Relaxed structures from a DFT study of In on Al's site at the intrinsic stacking fault on (111) in AlSb (F-43m)

They can include metastable forms, forms that only their symmetry keeps from distorting, and reference structures, such as a clean host or a free molecule. Many lattices were held, and may come from another functional. Learned potentials proposed many of the starting structures, and made any amorphous part.

A periodic cell with the fault and a point defect at one site (95 Al, 1 In and 96 Sb atoms), relaxed in r2SCAN:
192
Lattice="13.1117 -7.5701 0 0 15.1401 0 0 0 28.5801" pbc="T T T"
Sb 6.555 -3.784 2.655
Sb 10.928 -3.785 2.66
Sb 0 0.001 2.657
Sb 4.37 0.001 2.658
Sb 8.74 0.001 2.655
Sb 2.185 3.786 2.658
Sb 6.554 3.785 2.661
Sb 10.927 3.786 2.655
Sb 0 7.57 2.656
Sb 4.371 7.57 2.655
Sb 8.741 7.571 2.655
Sb 2.185 11.358 2.66
Al 8.74 -5.045 3.544
Al 6.556 -1.261 3.547
Al 10.925 -1.26 3.544
Al 8.742 2.525 3.545
Al 2.185 6.31 3.547
Al 6.557 6.31 3.544
Al 10.926 6.309 3.546
Al 0 10.093 3.545
Al 4.37 10.093 3.545
Al 2.185 -1.259 3.551
Al 0.002 2.523 3.551
Al 4.368 2.523 3.551
Sb 8.738 -5.045 6.219
Sb 2.184 -1.26 6.227
Sb 6.556 -1.262 6.222
Sb 10.923 -1.26 6.219
Sb 0.001 2.523 6.227
Sb 4.368 2.523 6.227
Sb 8.743 2.525 6.219
Sb 2.185 6.309 6.222
Sb 6.558 6.31 6.219
Sb 10.925 6.308 6.221
Sb 0 10.091 6.219
Sb 4.37 10.091 6.219
Al 10.922 -6.306 7.107
Al 8.74 -2.523 7.113
Al 13.108 -2.521 7.107
Al 2.185 1.262 7.129
Al 6.559 1.264 7.107
Al 10.926 1.262 7.111
Al 4.374 5.05 7.107
Al 8.741 5.047 7.113
Al 2.185 8.832 7.114
Al 6.555 8.832 7.111
Al -0.001 12.613 7.107
Al 4.37 12.613 7.107
Sb 8.742 -2.524 9.789
Sb 13.104 -2.517 9.779
Sb 2.185 1.262 9.807
Sb 6.565 1.265 9.78
Sb 10.926 1.262 9.785
Sb 8.74 5.046 9.789
Sb 13.11 5.037 9.78
Sb 4.377 5.052 9.779
Sb 2.184 8.832 9.79
Sb 6.555 8.831 9.785
Sb 10.917 8.834 9.779
Sb 4.372 12.606 9.78
Al 10.927 -3.786 10.687
Al 4.386 -0.009 10.663
Al 8.744 -0.001 10.686
Al 13.11 0.003 10.687
Al 2.185 3.803 10.664
Al 6.555 3.785 10.687
Al 10.924 3.782 10.686
Al 4.371 7.573 10.686
Al 8.737 7.57 10.686
Al 13.097 7.561 10.664
Al 2.185 11.355 10.688
Al 6.558 11.352 10.686
Sb 4.473 -0.061 13.337
Sb 2.184 3.901 13.337
Sb 13.011 7.511 13.337
Sb 10.931 -3.789 13.375
Sb 8.759 -0.008 13.374
Sb 13.105 0.02 13.374
Sb 6.55 3.782 13.376
Sb 10.911 3.772 13.374
Sb 4.373 7.589 13.374
Sb 8.721 7.563 13.373
Sb 6.572 11.34 13.374
Sb 2.185 11.359 13.376
Al 8.746 -2.528 14.278
Al 13.098 -2.495 14.28
In 2.187 1.26 14.289
Al 6.586 1.259 14.28
Al 10.924 1.262 14.283
Al 8.734 5.043 14.278
Al 13.093 5.021 14.28
Al 4.382 5.074 14.28
Al 2.184 8.837 14.279
Al 6.554 8.83 14.283
Al 10.894 8.828 14.279
Al 4.389 12.59 14.28
Sb 10.927 -6.309 16.967
Sb 8.741 -2.524 16.966
Sb 6.557 1.261 16.967
Sb 10.925 1.262 16.971
Sb -0.001 5.048 16.967
Sb 4.371 5.047 16.967
Sb 8.741 5.046 16.966
Sb 2.185 8.831 16.966
Sb 6.556 8.83 16.97
Sb 0 12.616 16.967
Sb 4.372 12.614 16.967
Sb 2.187 1.261 17.097
Al 6.557 -3.786 17.864
Al 10.926 -3.785 17.862
Al 4.39 -0.012 17.888
Al 8.741 -0.002 17.864
Al 2.185 3.805 17.888
Al 6.557 3.785 17.862
Al 10.926 3.786 17.864
Al 0 7.571 17.864
Al 4.37 7.57 17.864
Al 8.743 7.569 17.863
Al 13.095 7.559 17.889
Al 2.186 11.353 17.862
Sb 6.558 -3.787 20.54
Sb 10.927 -3.785 20.537
Sb 8.742 -0.002 20.54
Sb 6.556 3.785 20.538
Sb 10.925 3.785 20.54
Sb 0 7.572 20.54
Sb 4.37 7.57 20.54
Sb 8.741 7.568 20.539
Sb 2.186 11.355 20.538
Sb 4.383 -0.006 20.559
Sb 2.186 3.798 20.558
Sb 13.103 7.564 20.559
Al 8.743 -5.049 21.429
Al 2.187 -1.264 21.433
Al 6.565 -1.268 21.443
Al 10.928 -1.262 21.43
Al 0 2.524 21.433
Al 4.372 2.524 21.433
Al 8.741 2.522 21.43
Al 2.185 6.318 21.443
Al 6.555 6.308 21.429
Al 10.92 6.304 21.443
Al 0 10.095 21.43
Al 4.372 10.094 21.43
Sb 8.742 -5.047 24.105
Sb 2.186 -1.262 24.108
Sb 6.561 -1.264 24.116
Sb 10.927 -1.261 24.106
Sb 0.001 2.524 24.108
Sb 4.372 2.524 24.108
Sb 8.741 2.523 24.106
Sb 2.186 6.314 24.116
Sb 6.556 6.308 24.105
Sb 10.923 6.306 24.115
Sb 0 10.094 24.106
Sb 4.371 10.094 24.106
Al 10.927 -6.308 24.998
Al 4.372 -2.524 24.999
Al 8.746 -2.526 25.001
Al 2.186 1.262 24.997
Al 6.557 1.262 24.999
Al 10.927 1.262 24.996
Al 0 5.048 24.999
Al 4.372 5.048 24.999
Al 8.738 5.045 25.002
Al 2.186 8.837 25.002
Al 6.557 8.832 24.995
Al 0.001 12.617 24.998
Sb 10.927 -6.307 27.672
Sb 4.371 -2.523 27.673
Sb 8.744 -2.524 27.675
Sb 2.186 1.262 27.672
Sb 6.556 1.263 27.673
Sb 10.927 1.262 27.671
Sb 0 5.047 27.673
Sb 4.371 5.047 27.673
Sb 8.739 5.046 27.675
Sb 2.185 8.835 27.676
Sb 6.556 8.832 27.67
Sb 0.001 12.617 27.673
Al 6.556 -3.785 28.561
Al 10.929 -3.785 28.566
Al 0.001 0.001 28.562
Al 4.371 0.001 28.563
Al 8.742 0.001 28.561
Al 2.186 3.786 28.563
Al 6.555 3.785 28.566
Al 10.927 3.786 28.561
Al 0 7.571 28.561
Al 4.371 7.571 28.561
Al 8.742 7.571 28.56
Al 2.186 11.358 28.566

A periodic cell with the fault and a point defect at one site (95 Al, 1 In and 96 Sb atoms), relaxed in r2SCAN:
192
Lattice="13.1117 -7.5701 0 0 15.1401 0 0 0 28.5801" pbc="T T T"
Sb 6.55 -3.781 2.649
Sb 6.563 3.789 2.649
Sb 0.001 7.563 2.649
Sb 10.928 -3.786 2.654
Sb 0.001 0 2.657
Sb 4.371 0 2.654
Sb 8.742 0 2.657
Sb 2.186 3.784 2.654
Sb 10.928 3.786 2.654
Sb 4.372 7.57 2.657
Sb 8.743 7.57 2.654
Sb 2.185 11.356 2.654
Al 8.735 -5.042 3.532
Al 2.186 -1.261 3.549
Al 6.555 -1.26 3.546
Al 10.927 -1.264 3.546
Al 0.001 2.523 3.549
Al 4.379 2.528 3.533
Al 8.744 2.524 3.546
Al 2.187 6.307 3.546
Al 6.558 6.31 3.546
Al 10.928 6.309 3.549
Al 0.001 10.085 3.533
Al 4.369 10.094 3.546
Sb 8.728 -5.04 6.204
Sb 2.185 -1.262 6.225
Sb 6.553 -1.26 6.222
Sb 10.926 -1.266 6.222
Sb 0 2.523 6.225
Sb 4.384 2.53 6.205
Sb 8.744 2.524 6.222
Sb 2.186 6.305 6.222
Sb 6.559 6.31 6.222
Sb 10.926 6.308 6.225
Sb 0 10.078 6.204
Sb 4.367 10.095 6.222
Al 10.91 -6.299 7.091
Al 4.37 -2.523 7.117
Al 8.738 -2.522 7.112
Al 2.202 1.271 7.092
Al 6.559 1.263 7.113
Al 10.927 1.258 7.112
Al 0 5.046 7.117
Al 4.374 5.048 7.112
Al 8.742 5.047 7.117
Al 2.185 8.828 7.112
Al 6.552 8.833 7.112
Al 0 12.598 7.092
Sb 10.824 -6.25 9.752
Sb 4.365 -2.521 9.794
Sb 8.724 -2.513 9.789
Sb 10.923 1.241 9.789
Sb 2.283 1.319 9.753
Sb 6.573 1.269 9.789
Sb -0.001 5.041 9.793
Sb 8.745 5.049 9.794
Sb 4.386 5.058 9.789
Sb 2.186 8.812 9.789
Sb 6.536 8.839 9.789
Sb -0.001 12.501 9.753
Al 6.549 -3.782 10.694
Al 10.907 -3.76 10.692
Al 4.4 0.003 10.692
Al 8.74 -0.001 10.691
Al 2.203 3.81 10.692
Al 6.561 3.788 10.693
Al 10.913 3.756 10.692
Al -0.001 7.563 10.693
Al 4.369 7.57 10.691
Al 8.709 7.573 10.693
In 13.108 7.57 10.702
Al 2.198 11.326 10.693
Sb 10.925 -3.785 13.38
Sb 4.37 -0.001 13.381
Sb 8.74 -0.001 13.379
Sb 2.184 3.785 13.38
Sb 6.554 3.784 13.381
Sb 10.925 3.784 13.38
Sb -0.001 7.57 13.381
Sb 4.369 7.569 13.379
Sb 8.739 7.569 13.381
Sb 2.184 11.355 13.38
Sb 6.555 11.354 13.381
Sb 13.11 -7.57 13.509
Al 10.907 -6.299 14.309
Al 8.74 -2.524 14.282
Al 2.201 1.271 14.308
Al 6.555 1.26 14.282
Al 10.924 1.261 14.282
Al -0.001 5.047 14.282
Al 4.369 5.047 14.282
Al 8.739 5.045 14.282
Al 13.11 5.027 14.309
Al 2.185 8.831 14.281
Al 6.554 8.83 14.282
Al 4.37 12.616 14.283
Sb 10.917 -6.303 16.99
Sb 4.369 -2.522 16.97
Sb 8.74 -2.523 16.969
Sb 2.195 1.267 16.99
Sb 6.558 1.262 16.969
Sb 10.926 1.26 16.969
Sb 0 5.045 16.97
Sb 4.372 5.048 16.969
Sb 8.743 5.048 16.97
Sb 2.185 8.83 16.969
Sb 6.554 8.832 16.969
Sb 0 12.606 16.99
Al 6.555 -3.784 17.863
Al 10.924 -3.779 17.872
Al 0 0 17.862
Al 4.377 -0.001 17.872
Al 8.741 0 17.863
Al 2.188 3.791 17.872
Al 6.557 3.786 17.863
Al 10.922 3.78 17.872
Al 0 7.569 17.863
Al 4.371 7.57 17.863
Al 8.735 7.569 17.872
Al 2.19 11.35 17.872
Sb 6.557 -3.785 20.538
Sb 10.927 -3.782 20.544
Sb 0.001 0 20.537
Sb 4.374 -0.001 20.544
Sb 8.742 0 20.538
Sb 2.186 3.788 20.544
Sb 6.556 3.785 20.538
Sb 10.924 3.783 20.544
Sb 0.001 7.571 20.538
Sb 4.371 7.57 20.538
Sb 8.739 7.569 20.545
Sb 2.189 11.353 20.544
Al 8.742 -5.046 21.431
Al 2.186 -1.261 21.429
Al 6.559 -1.263 21.432
Al 10.927 -1.259 21.432
Al 0.001 2.523 21.429
Al 4.372 2.524 21.431
Al 8.74 2.522 21.432
Al 2.186 6.311 21.432
Al 6.554 6.307 21.432
Al 10.928 6.309 21.429
Al 0.001 10.093 21.431
Al 4.374 10.092 21.432
Sb 8.743 -5.046 24.106
Sb 2.186 -1.261 24.104
Sb 6.559 -1.262 24.106
Sb 10.928 -1.26 24.106
Sb 0.002 2.523 24.104
Sb 4.372 2.524 24.106
Sb 8.741 2.523 24.106
Sb 2.187 6.31 24.106
Sb 6.556 6.308 24.106
Sb 10.929 6.309 24.104
Sb 0.001 10.093 24.106
Sb 4.374 10.093 24.106
Al 10.928 -6.308 24.995
Al 4.372 -2.523 24.992
Al 8.744 -2.523 24.997
Al 2.187 1.262 24.995
Al 6.557 1.261 24.997
Al 10.928 1.263 24.997
Al 0.002 5.046 24.992
Al 4.371 5.047 24.997
Al 8.743 5.047 24.992
Al 2.187 8.833 24.997
Al 6.558 8.831 24.997
Al 0.002 12.617 24.995
Sb 10.928 -6.308 27.67
Sb 4.371 -2.522 27.666
Sb 8.743 -2.523 27.671
Sb 2.187 1.262 27.67
Sb 6.557 1.261 27.671
Sb 10.928 1.262 27.671
Sb 0.002 5.045 27.666
Sb 4.372 5.047 27.671
Sb 8.744 5.048 27.666
Sb 2.187 8.832 27.671
Sb 6.558 8.831 27.671
Sb 0.002 12.617 27.67
Al 6.555 -3.783 28.555
Al 10.929 -3.785 28.559
Al 0.002 0 28.562
Al 4.372 -0.001 28.559
Al 8.743 0 28.562
Al 2.186 3.785 28.559
Al 6.56 3.787 28.555
Al 10.928 3.786 28.559
Al 0.002 7.567 28.555
Al 4.372 7.57 28.562
Al 8.744 7.569 28.559
Al 2.187 11.356 28.559

A periodic cell with the fault and a point defect at one site (95 Al, 1 In and 96 Sb atoms), relaxed in r2SCAN:
192
Lattice="13.1117 -7.5701 0 0 15.1401 0 0 0 28.5801" pbc="T T T"
Sb 6.558 -3.786 2.663
Sb 10.926 -3.786 2.661
Sb 0 0 2.659
Sb 4.37 0 2.661
Sb 8.741 0 2.657
Sb 2.185 3.784 2.661
Sb 6.554 3.784 2.663
Sb 10.927 3.785 2.661
Sb 0 7.573 2.663
Sb 4.371 7.57 2.657
Sb 8.742 7.57 2.661
Sb 2.185 11.355 2.661
Al 6.557 -1.261 3.548
Al 10.926 -1.261 3.548
Al 8.741 2.523 3.548
Al 2.186 6.309 3.548
Al 6.555 6.309 3.548
Al 4.371 10.093 3.548
Al 8.743 -5.048 3.554
Al 2.185 -1.261 3.55
Al 0 2.523 3.55
Al 4.369 2.522 3.554
Al 10.927 6.309 3.551
Al 0 10.095 3.554
Sb 8.743 -5.048 6.229
Sb 2.185 -1.262 6.226
Sb 6.556 -1.261 6.222
Sb 10.926 -1.262 6.222
Sb 0 2.523 6.226
Sb 4.369 2.522 6.229
Sb 8.742 2.522 6.222
Sb 2.186 6.308 6.222
Sb 6.556 6.309 6.222
Sb 10.927 6.308 6.226
Sb 0 10.095 6.228
Sb 4.37 10.093 6.222
Al 10.928 -6.31 7.12
Al 4.371 -2.524 7.111
Al 8.74 -2.523 7.113
Al 2.184 1.26 7.12
Al 6.557 1.262 7.113
Al 10.927 1.26 7.113
Al 0 5.048 7.111
Al 4.372 5.047 7.113
Al 8.74 5.046 7.111
Al 2.186 8.83 7.113
Al 6.555 8.832 7.113
Al 0 12.618 7.12
Sb 10.928 -6.31 9.795
Sb 4.373 -2.525 9.785
Sb 8.739 -2.523 9.786
Sb 2.184 1.261 9.794
Sb 6.558 1.263 9.787
Sb 10.927 1.259 9.786
Sb 0 5.049 9.784
Sb 4.373 5.048 9.786
Sb 8.739 5.045 9.784
Sb 2.185 8.829 9.786
Sb 6.554 8.833 9.786
Sb 0 12.618 9.795
Al 6.556 -3.785 10.687
Al 10.926 -3.781 10.679
Al 0 -0.001 10.702
Al 4.375 -0.002 10.679
Al 8.741 0 10.685
Al 2.187 3.789 10.679
Al 6.556 3.785 10.687
Al 10.923 3.782 10.679
Al 0 7.57 10.687
Al 4.371 7.57 10.685
Al 8.737 7.568 10.679
Al 2.189 11.352 10.679
Sb 6.556 -3.786 13.375
Sb 10.926 -3.776 13.363
Sb 0 0 13.392
Sb 4.38 -0.005 13.364
Sb 8.741 -0.001 13.371
Sb 2.187 3.795 13.364
Sb 6.556 3.785 13.375
Sb 10.919 3.778 13.363
Sb 0 7.57 13.375
Sb 4.37 7.57 13.371
Sb 8.732 7.566 13.363
Sb 2.193 11.349 13.364
Al 2.202 1.271 14.249
Al 10.91 -6.299 14.25
Al 4.371 -2.524 14.274
Al 8.74 -2.522 14.275
Al 6.559 1.261 14.275
Al 10.924 1.258 14.275
Al 0 5.046 14.274
Al 4.372 5.049 14.275
Al 8.741 5.046 14.274
Al 2.186 8.829 14.275
Al 6.553 8.831 14.275
Al 0 12.598 14.25
Sb 10.827 -6.25 16.923
Sb 2.288 1.321 16.922
Sb 0.001 12.501 16.923
Sb 4.368 -2.522 16.962
Sb 8.727 -2.511 16.963
Sb 10.921 1.242 16.963
Sb 6.574 1.268 16.962
Sb 0.001 5.043 16.962
Sb 8.746 5.049 16.962
Sb 4.386 5.06 16.962
Sb 2.19 8.813 16.963
Sb 6.538 8.836 16.963
Al 6.552 -3.783 17.86
Al 10.911 -3.76 17.861
In 0.003 0.002 17.869
Al 4.402 0 17.861
Al 8.741 -0.001 17.865
Al 2.202 3.812 17.861
Al 6.562 3.788 17.86
Al 10.914 3.758 17.861
Al 0 7.565 17.86
Al 4.371 7.57 17.865
Al 8.713 7.571 17.861
Al 2.2 11.329 17.861
Sb 6.556 -3.785 20.536
Sb 10.926 -3.785 20.537
Sb 4.372 0.001 20.537
Sb 8.742 -0.001 20.541
Sb 2.187 3.786 20.537
Sb 6.558 3.786 20.536
Sb 10.927 3.784 20.537
Sb 0 7.569 20.536
Sb 4.372 7.57 20.541
Sb 8.741 7.57 20.537
Sb 2.185 11.354 20.537
Sb 0.001 0.001 20.669
Al 8.741 -5.046 21.429
Al 6.556 -1.262 21.432
Al 10.927 -1.262 21.432
Al 4.373 2.524 21.429
Al 8.742 2.523 21.432
Al 2.186 6.309 21.432
Al 6.557 6.308 21.432
Al 0.001 10.092 21.429
Al 4.371 10.094 21.432
Al 2.204 -1.272 21.458
Al 0.001 2.545 21.457
Al 10.91 6.298 21.456
Sb 8.741 -5.047 24.105
Sb 2.196 -1.268 24.129
Sb 6.557 -1.263 24.108
Sb 10.928 -1.261 24.108
Sb 0 2.536 24.128
Sb 4.371 2.523 24.106
Sb 8.74 2.523 24.108
Sb 2.186 6.31 24.108
Sb 6.556 6.307 24.108
Sb 10.916 6.302 24.128
Sb 0 10.093 24.106
Sb 4.373 10.094 24.108
Al 10.925 -6.308 25.001
Al 4.379 -2.528 25.013
Al 8.743 -2.524 24.998
Al 2.188 1.263 25.001
Al 6.556 1.26 24.998
Al 10.927 1.263 24.998
Al 4.37 5.047 24.998
Al 8.733 5.041 25.013
Al 0.001 5.057 25.012
Al 2.186 8.833 24.998
Al 6.557 8.83 24.998
Al 0 12.615 25.001
Sb 10.925 -6.308 27.676
Sb 4.375 -2.526 27.685
Sb 8.742 -2.524 27.673
Sb 2.186 1.262 27.676
Sb 6.556 1.261 27.674
Sb 10.927 1.262 27.674
Sb 4.37 5.046 27.674
Sb 8.737 5.044 27.685
Sb 0 5.052 27.685
Sb 2.185 8.833 27.673
Sb 6.557 8.832 27.673
Sb 0 12.616 27.676
Al 6.56 -3.787 28.57
Al 10.926 -3.785 28.567
Al 0 0 28.564
Al 4.371 0 28.567
Al 8.742 0 28.562
Al 2.186 3.786 28.567
Al 6.552 3.783 28.569
Al 10.927 3.784 28.567
Al 0.001 7.575 28.569
Al 4.371 7.57 28.562
Al 8.741 7.57 28.567
Al 2.186 11.355 28.566

A periodic cell with the fault and a point defect at one site (95 Al, 1 In and 96 Sb atoms), relaxed in r2SCAN:
192
Lattice="13.1117 -7.5701 0 0 15.1401 0 0 0 28.5801" pbc="T T T"
Al 4.388 -0.009 0.013
Al 2.186 3.804 0.012
Al 13.095 7.561 0.013
Sb 6.557 -3.785 2.663
Sb 10.926 -3.785 2.661
Sb 4.382 -0.006 2.683
Sb 8.742 0 2.663
Sb 2.185 3.798 2.683
Sb 6.556 3.786 2.662
Sb 10.926 3.786 2.663
Sb 0.001 7.571 2.663
Sb 4.37 7.571 2.663
Sb 8.741 7.569 2.663
Sb 13.101 7.564 2.684
Sb 2.185 11.355 2.661
Al 8.742 -5.047 3.553
Al 13.11 -5.045 3.556
Al 2.186 -1.263 3.556
Al 6.565 -1.266 3.567
Al 10.928 -1.261 3.552
Al 4.372 2.525 3.556
Al 8.741 2.523 3.553
Al 2.185 6.319 3.567
Al 6.555 6.309 3.552
Al 10.918 6.304 3.568
Al 0 10.095 3.552
Al 4.371 10.095 3.552
Sb 8.742 -5.047 6.229
Sb 2.186 -1.263 6.231
Sb 6.561 -1.264 6.239
Sb 10.927 -1.262 6.228
Sb -0.001 2.524 6.231
Sb 4.372 2.524 6.231
Sb 8.741 2.524 6.229
Sb 2.186 6.313 6.239
Sb 6.556 6.308 6.229
Sb 10.923 6.306 6.24
Sb 0.001 10.094 6.228
Sb 4.371 10.094 6.228
Al 10.926 -6.308 7.121
Al 4.371 -2.524 7.121
Al 8.745 -2.525 7.124
Al 2.186 1.262 7.118
Al 6.557 1.262 7.121
Al 10.927 1.262 7.117
Al 0 5.048 7.121
Al 4.372 5.048 7.121
Al 8.738 5.045 7.124
Al 2.186 8.836 7.124
Al 6.556 8.832 7.117
Al 0 12.616 7.121
Sb 10.927 -6.308 9.795
Sb 4.371 -2.524 9.795
Sb 8.744 -2.525 9.798
Sb 2.186 1.261 9.793
Sb 6.556 1.262 9.795
Sb 10.927 1.262 9.791
Sb 0 5.046 9.795
Sb 4.372 5.046 9.795
Sb 8.74 5.045 9.798
Sb 2.186 8.834 9.797
Sb 6.556 8.831 9.791
Sb 0.001 12.616 9.795
Al 6.556 -3.786 10.689
Al 10.928 -3.786 10.694
Al 0.001 0 10.69
Al 4.371 0 10.69
Al 8.743 0.001 10.689
Al 2.186 3.785 10.69
Al 6.556 3.784 10.694
Al 10.927 3.784 10.689
Al 0 7.57 10.689
Al 4.372 7.57 10.689
Al 8.741 7.571 10.689
Al 2.186 11.356 10.694
Sb 10.927 -3.786 13.379
Sb 0.001 0 13.376
Sb 4.371 0 13.376
Sb 8.742 0.001 13.375
Sb 2.186 3.784 13.376
Sb 6.556 3.784 13.38
Sb 10.927 3.783 13.375
Sb -0.001 7.569 13.375
Sb 4.372 7.569 13.375
Sb 8.741 7.571 13.375
Sb 2.186 11.355 13.379
Sb 6.555 11.353 13.375
Al 4.372 -2.524 14.276
Al 8.739 -2.523 14.271
Al 2.186 1.261 14.277
Al 6.556 1.26 14.276
Al 10.927 1.261 14.277
Al 0.001 5.047 14.276
Al 4.37 5.047 14.276
Al 8.744 5.047 14.272
Al 2.186 8.828 14.271
Al 6.556 8.831 14.277
Al 10.927 8.83 14.276
Al -0.001 12.616 14.276
Sb 10.928 -6.308 16.962
Sb 4.371 -2.524 16.961
Sb 8.735 -2.52 16.956
Sb 2.186 1.261 16.963
Sb 6.557 1.262 16.962
Sb 10.927 1.261 16.963
Sb 0 5.046 16.961
Sb 4.372 5.046 16.962
Sb 8.748 5.05 16.956
Sb 2.186 8.824 16.956
Sb 6.557 8.831 16.964
Sb 0.001 12.616 16.961
Al 10.92 -3.781 17.843
Al 6.564 3.789 17.843
Al 2.186 11.346 17.842
Al 6.555 -3.785 17.856
Al 0.001 -0.001 17.857
Al 4.372 0 17.857
Al 8.741 0.001 17.856
Al 2.186 3.785 17.857
Al 10.929 3.785 17.856
Al 0 7.568 17.856
Al 4.372 7.568 17.856
Al 8.743 7.571 17.857
Sb 6.554 -3.785 20.532
Sb 10.913 -3.778 20.514
Sb 0 0 20.532
Sb 4.372 -0.001 20.532
Sb 8.739 0.001 20.531
Sb 2.186 3.786 20.532
Sb 6.571 3.793 20.514
Sb 10.929 3.786 20.531
Sb -0.001 7.567 20.532
Sb 4.371 7.567 20.532
Sb 8.744 7.572 20.532
Sb 2.185 11.338 20.513
Al 8.738 -5.045 21.423
Al 13.096 -5.037 21.397
Al 6.556 -1.262 21.425
Al 10.924 -1.26 21.423
Al 4.388 2.533 21.396
Al 8.745 2.524 21.423
Al 2.186 6.308 21.425
Al 6.559 6.311 21.423
Al 10.928 6.308 21.425
Al 0 10.09 21.423
Al 4.371 10.09 21.423
Al 2.185 13.859 21.396
Sb 13.012 -4.988 24.059
Sb 6.553 -1.26 24.101
Sb 10.911 -1.25 24.1
Sb 8.759 2.531 24.1
Sb 13.108 2.505 24.1
Sb 4.472 2.582 24.058
Sb 2.185 6.306 24.102
Sb 6.571 6.319 24.1
Sb 10.93 6.31 24.101
Sb 4.374 10.075 24.1
Sb 8.724 10.099 24.1
Sb 2.186 13.763 24.059
Al 8.736 -2.521 24.998
Al 13.096 -2.498 24.997
In 2.187 1.263 25
Al 6.586 1.263 24.997
Al 10.927 1.262 24.998
Al 8.747 5.05 24.998
Al 13.099 5.021 24.996
Al 4.386 5.072 24.996
Al 2.185 8.827 24.998
Al 6.556 8.831 24.998
Al 10.898 8.833 24.996
Al 4.385 12.59 24.996
Sb 10.927 -6.307 27.673
Sb 4.37 -2.523 27.673
Sb 8.74 -2.523 27.674
Sb 6.557 1.263 27.674
Sb 10.926 1.262 27.675
Sb -0.001 5.046 27.673
Sb 4.372 5.047 27.673
Sb 8.742 5.047 27.674
Sb 2.185 8.832 27.674
Sb 6.556 8.832 27.675
Sb 0.001 12.617 27.673
Sb 2.185 1.262 27.801
Al 6.555 -3.784 28.567
Al 10.926 -3.784 28.565
Al 8.741 0 28.566
Al 6.557 3.786 28.566
Al 10.927 3.786 28.567
Al 0 7.57 28.566
Al 4.37 7.57 28.566
Al 8.742 7.571 28.566
Al 2.186 11.355 28.565
